Relaxed structures: CuGa2 with Zn on 3 of 7 Cu sites

The cell and atoms relaxed within their starting symmetry. The learned potential PET-MAD chose the sites of any additives.

The crystal (Cu4Ga14Zn3), relaxed in r2SCAN:
{"group": "P-1", "cell": {"a": 6.412, "b": 7.113, "c": 8.171, "alpha": 71.95, "beta": 71.9, "gamma": 79.37}, "sites": [["Cu", "2i", 0.2112, 0.0765, 0.4242], ["Cu", "2i", 0.357, 0.7772, 0.7212], ["Ga", "2i", 0.0003, 0.0218, 0.7556], ["Ga", "2i", 0.1322, 0.7467, 0.0524], ["Ga", "2i", 0.1605, 0.7029, 0.5158], ["Ga", "2i", 0.2725, 0.4454, 0.3477], ["Ga", "2i", 0.3049, 0.4004, 0.7946], ["Ga", "2i", 0.4237, 0.1519, 0.6145], ["Ga", "2i", 0.4393, 0.1132, 0.0984], ["Zn", "1e", 0.5, 0.5, 0], ["Zn", "2i", 0.0696, 0.3595, 0.1419]]}
